Relaxed structures: amorphous Al0.8Ho0.2O1.5 on GaN

The learned potential PET-MAD made the insulator by melting and quenching. DFT then relaxed each cell, the stacks only partly.

A periodic stack with two interfaces, and hydrogen caps where the channel is cut (Al40Ga120H18Ho10N120O84), relaxed in r2SCAN:
392
Lattice="9.5674 5.5237 0 -9.5674 5.5237 0 0 0 46.1236" pbc="T T T"
Ga -0.048 0.036 0.027
Ga -4.792 2.8 0.027
Ga 1.569 2.775 0.022
Ga -1.601 2.804 0.149
Ga 4.742 2.838 0.07
Ga -0.015 5.542 0.071
Ga -1.623 8.282 0.078
N 3.156 1.831 0.585
N -4.825 4.65 0.635
N 1.575 4.622 0.649
N 7.904 4.614 0.607
N -1.665 4.683 0.621
N 0.001 7.381 0.642
N 3.144 7.427 0.55
N -3.205 1.875 0.67
N -0.017 1.88 0.704
N 4.756 4.677 0.663
N -3.239 7.385 0.673
N 1.534 10.123 0.676
Ga 3.176 7.373 2.54
Ga 0.004 1.843 2.623
Ga -4.788 4.613 2.585
Ga -1.609 4.622 2.597
Ga 1.601 4.607 2.59
Ga 4.783 4.622 2.586
Ga 7.958 4.61 2.574
Ga -6.384 7.358 2.575
Ga -3.196 7.362 2.606
Ga 0.011 7.372 2.594
Ga 6.372 7.361 2.607
Ga 1.589 10.118 2.593
N 0 0 3.237
N -4.784 2.762 3.237
N -1.595 2.762 3.237
N 1.595 2.762 3.237
N 4.784 2.762 3.237
N -6.378 5.524 3.237
N -3.189 5.524 3.237
N 0 5.524 3.237
N 3.189 5.524 3.237
N 6.378 5.524 3.237
N -1.595 8.286 3.237
N 1.595 8.286 3.237
Ga 0 0 5.194
Ga -4.784 2.762 5.194
Ga -1.595 2.762 5.194
Ga 1.595 2.762 5.194
Ga 4.784 2.762 5.194
Ga -6.378 5.524 5.194
Ga -3.189 5.524 5.194
Ga 0 5.524 5.194
Ga 3.189 5.524 5.194
Ga 6.378 5.524 5.194
Ga -1.595 8.286 5.194
Ga 1.595 8.286 5.194
N -3.189 1.841 5.835
N 0 1.841 5.835
N 3.189 1.841 5.835
N -7.973 4.603 5.835
N -4.784 4.603 5.835
N -1.595 4.603 5.835
N 1.595 4.603 5.835
N 4.784 4.603 5.835
N 7.973 4.603 5.835
N -3.189 7.365 5.835
N 0 7.365 5.835
N 3.189 7.365 5.835
Ga -3.189 1.841 7.792
Ga 0 1.841 7.792
Ga 3.189 1.841 7.792
Ga -7.973 4.603 7.792
Ga -4.784 4.603 7.792
Ga -1.595 4.603 7.792
Ga 1.595 4.603 7.792
Ga 4.784 4.603 7.792
Ga 7.973 4.603 7.792
Ga -3.189 7.365 7.792
Ga 0 7.365 7.792
Ga 3.189 7.365 7.792
N 0 0 8.432
N -4.784 2.762 8.432
N -1.595 2.762 8.432
N 1.595 2.762 8.432
N 4.784 2.762 8.432
N -6.378 5.524 8.432
N -3.189 5.524 8.432
N 0 5.524 8.432
N 3.189 5.524 8.432
N 6.378 5.524 8.432
N -1.595 8.286 8.432
N 1.595 8.286 8.432
Ga 0 0 10.389
Ga -4.784 2.762 10.389
Ga -1.595 2.762 10.389
Ga 1.595 2.762 10.389
Ga 4.784 2.762 10.389
Ga -6.378 5.524 10.389
Ga -3.189 5.524 10.389
Ga 0 5.524 10.389
Ga 3.189 5.524 10.389
Ga 6.378 5.524 10.389
Ga -1.595 8.286 10.389
Ga 1.595 8.286 10.389
N -3.189 1.841 11.029
N 0 1.841 11.029
N 3.189 1.841 11.029
N -7.973 4.603 11.029
N -4.784 4.603 11.029
N -1.595 4.603 11.029
N 1.595 4.603 11.029
N 4.784 4.603 11.029
N 7.973 4.603 11.029
N -3.189 7.365 11.029
N 0 7.365 11.029
N 3.189 7.365 11.029
H -3.189 1.841 12.049
H 0 1.841 12.049
H 3.189 1.841 12.049
H -7.973 4.603 12.049
H -1.595 4.603 12.049
H 4.784 4.603 12.049
H -3.189 7.365 12.049
H 0 7.365 12.049
H 3.189 7.365 12.049
H -3.189 1.841 16.009
H 0 1.841 16.009
H 3.189 1.841 16.009
H -7.973 4.603 16.009
H -1.595 4.603 16.009
H 4.784 4.603 16.009
H -3.189 7.365 16.009
H 0 7.365 16.009
H 3.189 7.365 16.009
N -3.189 1.841 17.029
N 0 1.841 17.029
N 3.189 1.841 17.029
N -7.973 4.603 17.029
N -4.784 4.603 17.029
N -1.595 4.603 17.029
N 1.595 4.603 17.029
N 4.784 4.603 17.029
N 7.973 4.603 17.029
N -3.189 7.365 17.029
N 0 7.365 17.029
N 3.189 7.365 17.029
Ga 0 0 17.669
Ga -4.784 2.762 17.669
Ga -1.595 2.762 17.669
Ga 1.595 2.762 17.669
Ga 4.784 2.762 17.669
Ga -6.378 5.524 17.669
Ga -3.189 5.524 17.669
Ga 0 5.524 17.669
Ga 3.189 5.524 17.669
Ga 6.378 5.524 17.669
Ga -1.595 8.286 17.669
Ga 1.595 8.286 17.669
N 0 0 19.626
N -4.784 2.762 19.626
N -1.595 2.762 19.626
N 1.595 2.762 19.626
N 4.784 2.762 19.626
N -6.378 5.524 19.626
N -3.189 5.524 19.626
N 0 5.524 19.626
N 3.189 5.524 19.626
N 6.378 5.524 19.626
N -1.595 8.286 19.626
N 1.595 8.286 19.626
Ga -3.189 1.841 20.266
Ga 0 1.841 20.266
Ga 3.189 1.841 20.266
Ga -7.973 4.603 20.266
Ga -4.784 4.603 20.266
Ga -1.595 4.603 20.266
Ga 1.595 4.603 20.266
Ga 4.784 4.603 20.266
Ga 7.973 4.603 20.266
Ga -3.189 7.365 20.266
Ga 0 7.365 20.266
Ga 3.189 7.365 20.266
N -3.189 1.841 22.223
N 0 1.841 22.223
N 3.189 1.841 22.223
N -7.973 4.603 22.223
N -4.784 4.603 22.223
N -1.595 4.603 22.223
N 1.595 4.603 22.223
N 4.784 4.603 22.223
N 7.973 4.603 22.223
N -3.189 7.365 22.223
N 0 7.365 22.223
N 3.189 7.365 22.223
Ga 0 0 22.863
Ga -4.784 2.762 22.863
Ga -1.595 2.762 22.863
Ga 1.595 2.762 22.863
Ga 4.784 2.762 22.863
Ga -6.378 5.524 22.863
Ga -3.189 5.524 22.863
Ga 0 5.524 22.863
Ga 3.189 5.524 22.863
Ga 6.378 5.524 22.863
Ga -1.595 8.286 22.863
Ga 1.595 8.286 22.863
N 0 0 24.82
N -4.784 2.762 24.82
N -1.595 2.762 24.82
N 1.595 2.762 24.82
N 4.784 2.762 24.82
N -6.378 5.524 24.82
N -3.189 5.524 24.82
N 0 5.524 24.82
N 3.189 5.524 24.82
N 6.378 5.524 24.82
N -1.595 8.286 24.82
N 1.595 8.286 24.82
Ga -3.181 1.845 25.434
Ga -1.585 10.126 25.429
Ga 1.593 10.122 25.439
Ga 0.01 1.841 25.491
Ga 3.189 1.848 25.483
Ga -4.77 4.588 25.485
Ga -1.574 4.606 25.462
Ga 1.588 4.597 25.51
Ga 4.783 4.591 25.499
Ga -3.192 7.368 25.453
Ga -0.01 7.353 25.455
Ga 3.2 7.362 25.458
N -3.13 1.825 27.339
N -1.544 10.113 27.345
N -1.504 4.6 27.388
N -6.353 7.332 27.45
N -0.022 7.341 27.393
N 3.23 7.341 27.401
N -3.179 7.351 27.389
N 1.622 10.085 27.381
N 0.051 1.81 27.464
N -4.722 4.541 27.481
N 4.806 4.545 27.519
N 1.608 4.572 27.471
Ga 1.594 8.214 27.948
Ga -1.554 2.769 28.01
Ga -6.347 5.47 27.973
Ga -3.095 5.493 28.014
Ga 6.438 5.518 27.975
Ga -1.59 8.3 28.003
Ga 0.031 11.007 28.015
Ga 3.188 5.514 28.081
Ga -4.754 8.189 28.113
Ga 4.858 8.182 28.093
Ga 1.622 2.734 28.209
Ga 0.041 5.543 28.171
O 6.884 5.681 29.736
O -1.644 2.941 29.83
O -6.558 5.307 29.84
O -2.697 5.767 29.764
O 5.167 7.616 29.841
O 1.457 8.197 29.781
O -1.949 8.612 29.819
O 3.07 5.671 29.915
O 0.149 10.667 29.911
O 1.806 2.616 30.022
O 0.183 5.768 30.013
O -4.682 7.683 30.102
Al 1.655 9.79 30.446
Al -2.902 7.31 30.569
Al -2.661 1.737 30.66
Al 8.045 4.721 30.694
Al -5.64 6.321 30.98
Al 1.435 6.688 31.043
Al 4.193 6.658 30.968
Ho -1.293 4.681 31.255
Ho 3.186 3.838 31.354
O 8.143 6.317 31.702
O 2.959 7.612 31.697
Ho 0.735 1.393 31.753
O 4.813 5.315 31.908
O -4.474 5.48 31.895
O -3.283 2.603 32.069
O -7.817 4.608 32.13
O -2.098 6.887 32.091
O 1.71 5.24 32.154
O -6.522 7.187 32.23
O -1.49 9.448 32.269
O -0.243 3.166 32.374
O 0.645 7.616 32.475
Al -4.147 3.985 32.724
Al 2.197 8.624 32.973
Al -0.953 7.944 33.094
O -2.602 4.643 33.35
O -4.007 8.11 33.516
Al 8.358 5.088 33.588
Al -3.175 6.4 33.602
Ho -1.721 2.426 33.708
O -5.421 3.324 33.66
O 3.252 3.701 33.693
Al 2.176 5.095 33.83
O 0.115 0.696 33.864
Al -5.709 7.467 33.877
Ho 5.199 4.785 34.051
O 6.986 5.951 34.25
O 3.364 6.219 34.45
O -1.443 6.708 34.519
O -0.745 9.134 34.591
O -4.641 6.089 34.684
O 0.923 4.366 34.84
O 1.985 8.66 34.781
Al 3.596 7.878 35.008
O 2.659 1.636 35.194
Al -0.631 5.217 35.242
O -1.509 3.726 35.536
Ho -8.326 5.242 35.592
Al 1.634 2.939 35.816
Al -0.6 7.952 35.971
Al -5.135 5.998 36.393
O 0.099 6.311 36.441
O 0.379 1.94 36.531
O 5.069 4.901 36.52
O 4.43 7.774 36.554
O -6.49 4.954 36.801
Al -1.161 2.682 36.885
O 0.484 9.094 37.019
O -2.275 1.356 37.138
O 2.437 3.883 37.064
Al 5.532 6.496 37.107
O -3.656 5.421 37.292
O -4.74 7.638 37.306
O -1.887 8.063 37.259
Al 4.138 3.744 37.476
Al -3.143 7.037 37.977
Ho 2.517 8.664 37.989
Ho 1.175 5.488 38.19
O -1.431 3.699 38.261
Al -0.714 8.816 38.474
Al -2.914 4.516 38.642
O 3.027 6.536 38.639
O 5.824 6.201 38.915
Al 7.635 6.35 38.873
O -0.798 10.546 38.858
O 0.419 7.44 39.004
O 4.052 4.042 39.312
O -2.377 6.071 39.329
O -4.267 3.779 39.626
Al 4.257 5.821 39.65
O -7.098 4.449 39.682
O 1.597 2.447 39.919
O -1.663 8.37 39.94
O -0.956 1.772 39.99
O 0.065 5.005 40.026
Al -0.814 6.636 40.145
O -5.36 6.684 40.123
Al 3.34 2.655 40.283
Al 0.007 3.243 40.327
Al -5.549 4.997 40.321
Ho -8.798 5.784 40.326
Al -4.355 2.695 41.163
O 4.438 6.573 41.218
Al -1.427 8.804 41.599
O -5.223 4.167 41.897
O -0.682 7.126 41.932
O -0.046 9.871 41.906
O -2.91 2.516 42.025
O 3.257 3.219 41.973
O 0.293 3.24 42.104
O -7.82 6.207 42.284
O -3.027 8.769 42.333
Al 1.842 2.397 42.658
Ho 4.663 4.777 42.972
Al 1.081 10.331 43.325
Al -5.004 4.604 43.595
Al -0.144 7.152 43.607
Al -2.958 2.132 43.678
Al -0.122 3.761 43.704
Al -3.292 7.625 43.65
O -3.781 5.883 44.11
O 1.039 8.405 44.138
O 6.245 6.006 44.225
O 1.364 2.934 44.312
O -4.35 3.114 44.347
O -6.59 4.951 44.3
O -0.039 5.469 44.257
O 3.248 5.497 44.252
O 0.046 0.113 44.398
O -1.532 2.949 44.399
O 5.016 3.039 44.405
O -1.668 7.701 44.413
Ga 3.158 5.555 46.026
Ga 6.331 5.575 46.046
Ga 1.537 8.349 45.994
Ga -6.477 5.488 46.1
Ga -3.282 5.593 46.066

A periodic stack with two interfaces, and hydrogen caps where the channel is cut (Al40Ga120H18Ho10N120O84), relaxed in r2SCAN:
392
Lattice="9.5674 5.5237 0 -9.5674 5.5237 0 0 0 46.2494" pbc="T T T"
Ga 1.642 2.762 0.005
Ga -6.347 5.515 0.009
Ga -4.74 2.809 0.13
Ga -1.512 2.798 0.099
Ga -3.161 5.53 0.124
Ga 1.692 8.312 0.07
N 0.044 1.803 0.611
N -7.958 4.635 0.632
N 1.662 4.628 0.596
N 4.824 4.581 0.584
N 7.995 4.625 0.605
N -6.32 7.353 0.649
N -3.134 7.401 0.605
N 0.065 7.404 0.621
N -3.137 1.901 0.689
N -4.772 4.645 0.725
N -1.526 4.651 0.696
N 3.25 7.361 0.661
Ga -3.181 1.847 2.618
Ga 0.009 1.826 2.575
Ga -7.977 4.616 2.583
Ga -4.789 4.612 2.639
Ga -1.581 4.611 2.62
Ga 1.607 4.609 2.558
Ga 4.784 4.597 2.553
Ga 7.979 4.609 2.562
Ga -6.366 7.363 2.585
Ga -3.185 7.381 2.578
Ga 0.005 7.368 2.583
Ga 3.194 7.356 2.605
N 0 0 3.237
N -4.784 2.762 3.237
N -1.595 2.762 3.237
N 1.595 2.762 3.237
N 4.784 2.762 3.237
N -6.378 5.524 3.237
N -3.189 5.524 3.237
N 0 5.524 3.237
N 3.189 5.524 3.237
N 6.378 5.524 3.237
N -1.595 8.286 3.237
N 1.595 8.286 3.237
Ga 0 0 5.194
Ga -4.784 2.762 5.194
Ga -1.595 2.762 5.194
Ga 1.595 2.762 5.194
Ga 4.784 2.762 5.194
Ga -6.378 5.524 5.194
Ga -3.189 5.524 5.194
Ga 0 5.524 5.194
Ga 3.189 5.524 5.194
Ga 6.378 5.524 5.194
Ga -1.595 8.286 5.194
Ga 1.595 8.286 5.194
N -3.189 1.841 5.835
N 0 1.841 5.835
N 3.189 1.841 5.835
N -7.973 4.603 5.835
N -4.784 4.603 5.835
N -1.595 4.603 5.835
N 1.595 4.603 5.835
N 4.784 4.603 5.835
N 7.973 4.603 5.835
N -3.189 7.365 5.835
N 0 7.365 5.835
N 3.189 7.365 5.835
Ga -3.189 1.841 7.792
Ga 0 1.841 7.792
Ga 3.189 1.841 7.792
Ga -7.973 4.603 7.792
Ga -4.784 4.603 7.792
Ga -1.595 4.603 7.792
Ga 1.595 4.603 7.792
Ga 4.784 4.603 7.792
Ga 7.973 4.603 7.792
Ga -3.189 7.365 7.792
Ga 0 7.365 7.792
Ga 3.189 7.365 7.792
N 0 0 8.432
N -4.784 2.762 8.432
N -1.595 2.762 8.432
N 1.595 2.762 8.432
N 4.784 2.762 8.432
N -6.378 5.524 8.432
N -3.189 5.524 8.432
N 0 5.524 8.432
N 3.189 5.524 8.432
N 6.378 5.524 8.432
N -1.595 8.286 8.432
N 1.595 8.286 8.432
Ga 0 0 10.389
Ga -4.784 2.762 10.389
Ga -1.595 2.762 10.389
Ga 1.595 2.762 10.389
Ga 4.784 2.762 10.389
Ga -6.378 5.524 10.389
Ga -3.189 5.524 10.389
Ga 0 5.524 10.389
Ga 3.189 5.524 10.389
Ga 6.378 5.524 10.389
Ga -1.595 8.286 10.389
Ga 1.595 8.286 10.389
N -3.189 1.841 11.029
N 0 1.841 11.029
N 3.189 1.841 11.029
N -7.973 4.603 11.029
N -4.784 4.603 11.029
N -1.595 4.603 11.029
N 1.595 4.603 11.029
N 4.784 4.603 11.029
N 7.973 4.603 11.029
N -3.189 7.365 11.029
N 0 7.365 11.029
N 3.189 7.365 11.029
H -3.189 1.841 12.049
H 0 1.841 12.049
H 3.189 1.841 12.049
H -7.973 4.603 12.049
H -1.595 4.603 12.049
H 4.784 4.603 12.049
H -3.189 7.365 12.049
H 0 7.365 12.049
H 3.189 7.365 12.049
H -3.189 1.841 16.009
H 0 1.841 16.009
H 3.189 1.841 16.009
H -7.973 4.603 16.009
H -1.595 4.603 16.009
H 4.784 4.603 16.009
H -3.189 7.365 16.009
H 0 7.365 16.009
H 3.189 7.365 16.009
N -3.189 1.841 17.029
N 0 1.841 17.029
N 3.189 1.841 17.029
N -7.973 4.603 17.029
N -4.784 4.603 17.029
N -1.595 4.603 17.029
N 1.595 4.603 17.029
N 4.784 4.603 17.029
N 7.973 4.603 17.029
N -3.189 7.365 17.029
N 0 7.365 17.029
N 3.189 7.365 17.029
Ga 0 0 17.669
Ga -4.784 2.762 17.669
Ga -1.595 2.762 17.669
Ga 1.595 2.762 17.669
Ga 4.784 2.762 17.669
Ga -6.378 5.524 17.669
Ga -3.189 5.524 17.669
Ga 0 5.524 17.669
Ga 3.189 5.524 17.669
Ga 6.378 5.524 17.669
Ga -1.595 8.286 17.669
Ga 1.595 8.286 17.669
N 0 0 19.626
N -4.784 2.762 19.626
N -1.595 2.762 19.626
N 1.595 2.762 19.626
N 4.784 2.762 19.626
N -6.378 5.524 19.626
N -3.189 5.524 19.626
N 0 5.524 19.626
N 3.189 5.524 19.626
N 6.378 5.524 19.626
N -1.595 8.286 19.626
N 1.595 8.286 19.626
Ga -3.189 1.841 20.266
Ga 0 1.841 20.266
Ga 3.189 1.841 20.266
Ga -7.973 4.603 20.266
Ga -4.784 4.603 20.266
Ga -1.595 4.603 20.266
Ga 1.595 4.603 20.266
Ga 4.784 4.603 20.266
Ga 7.973 4.603 20.266
Ga -3.189 7.365 20.266
Ga 0 7.365 20.266
Ga 3.189 7.365 20.266
N -3.189 1.841 22.223
N 0 1.841 22.223
N 3.189 1.841 22.223
N -7.973 4.603 22.223
N -4.784 4.603 22.223
N -1.595 4.603 22.223
N 1.595 4.603 22.223
N 4.784 4.603 22.223
N 7.973 4.603 22.223
N -3.189 7.365 22.223
N 0 7.365 22.223
N 3.189 7.365 22.223
Ga 0 0 22.863
Ga -4.784 2.762 22.863
Ga -1.595 2.762 22.863
Ga 1.595 2.762 22.863
Ga 4.784 2.762 22.863
Ga -6.378 5.524 22.863
Ga -3.189 5.524 22.863
Ga 0 5.524 22.863
Ga 3.189 5.524 22.863
Ga 6.378 5.524 22.863
Ga -1.595 8.286 22.863
Ga 1.595 8.286 22.863
N 0 0 24.82
N -4.784 2.762 24.82
N -1.595 2.762 24.82
N 1.595 2.762 24.82
N 4.784 2.762 24.82
N -6.378 5.524 24.82
N -3.189 5.524 24.82
N 0 5.524 24.82
N 3.189 5.524 24.82
N 6.378 5.524 24.82
N -1.595 8.286 24.82
N 1.595 8.286 24.82
Ga 1.597 4.605 25.444
Ga -6.387 7.354 25.414
Ga -3.189 7.364 25.432
Ga -0.018 1.832 25.513
Ga -3.193 1.853 25.501
Ga -4.78 4.595 25.462
Ga -1.595 4.594 25.452
Ga 4.778 4.604 25.496
Ga 7.965 4.609 25.467
Ga -0.007 7.378 25.461
Ga 3.189 7.36 25.485
Ga 1.573 10.116 25.468
N -6.447 7.284 27.331
N -4.79 4.58 27.429
N -1.609 4.589 27.386
N 1.562 4.597 27.375
N 7.9 4.614 27.389
N -3.226 7.345 27.359
N 3.162 7.327 27.43
N -0.07 7.396 27.424
N 1.523 10.065 27.419
N -0.059 1.812 27.513
N -3.229 1.878 27.467
N 4.735 4.556 27.5
Ga -6.431 5.43 27.936
Ga 1.563 2.758 27.971
Ga -3.192 5.514 27.996
Ga -0.025 5.536 27.954
Ga -4.862 8.185 27.964
Ga -1.685 8.317 28.02
Ga 3.137 5.496 28.129
Ga 6.329 5.555 28.085
Ga 1.547 8.228 28.082
Ga 4.728 8.27 28.143
Ga -1.635 2.789 28.179
Ga -0.065 10.984 28.172
O 2.037 2.672 29.74
O -4.955 7.427 29.71
O -0.043 5.684 29.801
O -2.82 5.767 29.831
O -6.64 5.206 29.851
O 2.826 5.373 29.944
O 6.504 5.787 29.907
O 1.749 7.961 29.937
O -2.243 8.53 29.853
O -0.295 10.605 29.929
O -1.761 3.237 30.006
O 4.526 8.411 29.983
Al -6.566 6.862 30.387
Al 7.712 4.653 30.534
Al -3.373 7.312 30.482
Al -1.447 4.892 30.563
Al 2.993 9.062 30.625
Al 1.427 6.25 30.749
Al 2.688 3.818 31.039
Ho -3.3 2.102 31.385
O 4.357 3.795 31.688
O 1.346 4.612 31.772
O 2.842 1.978 31.967
O 7.176 4.607 32.23
O -3.545 7.2 32.211
O -1.349 5.404 32.253
O 1.013 6.914 32.357
O 2.664 9.248 32.352
O -4.123 3.582 32.742
Al 5.428 4.692 32.673
O 5.119 6.349 32.891
Al -5.201 7.707 32.866
O -1.862 1.783 33.006
Al 0.312 5.226 33.051
Al 1.009 8.526 33.165
Al -2.09 6.779 33.296
Al -5.526 4.341 33.398
O -1.017 8.196 33.401
O 0.44 10.272 33.477
Al -1.284 9.932 33.641
O -5.68 6.093 33.817
O 5.112 3.494 34.094
O 0.477 3.651 34.063
Al -0.937 2.585 34.191
Ho 5.667 7.646 34.533
O -0.52 5.892 34.582
O -3.057 6.292 34.721
O 1.593 7.979 34.752
O -5.604 3.443 34.947
O -2.204 3.488 34.99
Ho -8.002 6.042 34.978
O 7.456 4.83 35.149
O -0.263 1.606 35.532
O 2.659 2.446 35.471
Al 5.8 4.387 35.55
Al -1.978 5.131 35.465
Al 1.398 3.631 35.623
Al 0.663 6.773 35.572
O 1.831 5.38 35.785
Ho -4.929 6.991 35.822
O 4.79 5.811 35.936
Al 2.54 8.988 36.057
O 0.974 9.895 36.273
O -6.377 5.31 36.556
O -3.516 8.64 36.699
Al 3.238 5.896 36.784
O -0.347 7.452 36.836
Al -0.762 2.091 37.218
O 0.573 3.397 37.241
O -1.897 5.137 37.157
O 2.536 7.556 37.223
Ho -0.78 9.626 37.281
O -2.38 2.448 37.727
Al -1.024 6.319 38.011
O -5.009 7.027 38.062
O -0.362 0.612 38.152
O 3.025 4.931 38.227
Al -5.898 5.532 38.259
Al -3.732 8.169 38.395
O -4.878 4.201 38.598
Al 1.422 4.241 38.607
Al -3.314 3.491 38.743
O 0.553 5.856 38.812
Al 1.608 7.393 38.833
O -2.346 7.109 38.9
O 5.889 4.071 39.304
O 0.296 8.559 39.257
O -6.899 5.792 39.708
O 1.402 2.984 39.843
O -2.357 4.476 39.947
O 2.923 7.42 39.96
Ho 0.424 0.844 40.089
O -3.911 2.466 40.246
Ho 4.695 5.52 40.184
Al -2.616 6.187 40.42
Al 4.003 8.404 40.903
Al -0.398 8.538 40.931
Al -5.869 6.018 41.128
O -1.08 1.954 41.223
Al -2.407 3.129 41.259
O -4.159 6.434 41.264
O -0.613 10.25 41.317
Al 2.065 3.385 41.422
O 3.062 4.796 41.371
O -1.659 7.325 41.398
O -5.915 4.391 41.872
O 2.817 1.788 42.042
O 5.732 5.492 42.056
O 0.71 8.077 42.243
O 0.814 4.151 42.344
O -2.011 4.536 42.488
O 3.708 7.565 42.502
O -3.24 2.374 42.71
Ho 7.767 5.988 42.722
Ho 1.915 6.145 42.817
Ho -2.944 7.079 43.237
Al -0.486 4.241 43.444
Al 5.019 6.531 43.367
Al -6.19 3.684 43.572
Al 0.212 8.947 43.712
Al -3.051 3.72 43.836
Al -6.445 7.192 43.828
O -6.361 5.441 44.338
O 3.52 5.827 44.328
O -4.822 7.834 44.308
O -1.352 8.219 44.332
O -0.117 10.631 44.25
O 0.171 5.588 44.383
O 1.851 8.523 44.436
O 1.8 2.541 44.48
O -1.435 3.115 44.512
O -4.717 3.151 44.537
O -3.175 5.377 44.544
O 6.351 5.974 44.492
Ga 3.272 5.537 46.133
Ga 0.019 11.027 46.097
Ga 0.06 5.561 46.225
Ga 6.404 5.577 46.244
Ga -4.753 8.262 46.169
Ga -1.535 8.315 46.219
